Relaxed crystal structures

Y8C5 (C2/m), relaxed in r2SCAN:
{"group": "C2/m", "cell": {"a": 12.181, "b": 7.158, "c": 8.647, "beta": 133.87}, "sites": [["Y", "4i", 0.0184, 0, 0.318], ["Y", "4i", 0.4726, 0, 0.6644], ["Y", "8j", 0.2184, 0.2373, 0.165], ["C", "2a", 0, 0, 0], ["C", "4h", 0, 0.2567, 0.5], ["C", "4i", 0.2703, 0, 0.0031]]}

Y3C5 (P4/mmm), relaxed in r2SCAN:
{"group": "P4/mmm", "cell": {"a": 3.505, "c": 9.741}, "sites": [["Y", "1a", 0, 0, 0], ["Y", "2h", 0.5, 0.5, 0.3033], ["C", "1b", 0, 0, 0.5], ["C", "2g", 0, 0, 0.3626], ["C", "2h", 0.5, 0.5, 0.07]]}
